Relaxed structures from a DFT study of gaseous TiCl(OH); name: chloro(hydroxo)titanium

They can include metastable forms and fragments. An ion may have rearranged or come apart. Learned potentials proposed many of the starting structures.

The neutral form of TiCl(OH) (1 Cl, 1 H, 1 O and 1 Ti atoms, triplet), relaxed in ωB97X-D3(BJ):
4
pbc="F F F"
Ti 0.452 -0.13 -0.359
Cl 2.274 -1.148 -1.247
O -0.99 0.505 0.537
H -1.736 0.773 1.069

The cation of TiCl(OH) (1 Cl, 1 H, 1 O and 1 Ti atoms, charge +1, doublet), relaxed in ωB97X-D3(BJ):
4
pbc="F F F"
Ti 0.844 -0.166 0.068
Cl 0.792 -2.236 0.651
O -0.392 0.986 -0.288
H -1.244 1.417 -0.431

The anion of TiCl(OH) (1 Cl, 1 H, 1 O and 1 Ti atoms, charge -1, doublet), relaxed in ωB97X-D3(BJ):
4
pbc="F F F"
Ti 0.462 -0.201 -0.281
Cl 2.306 -1.129 -1.347
O -1.004 0.5 0.583
H -1.764 0.83 1.046
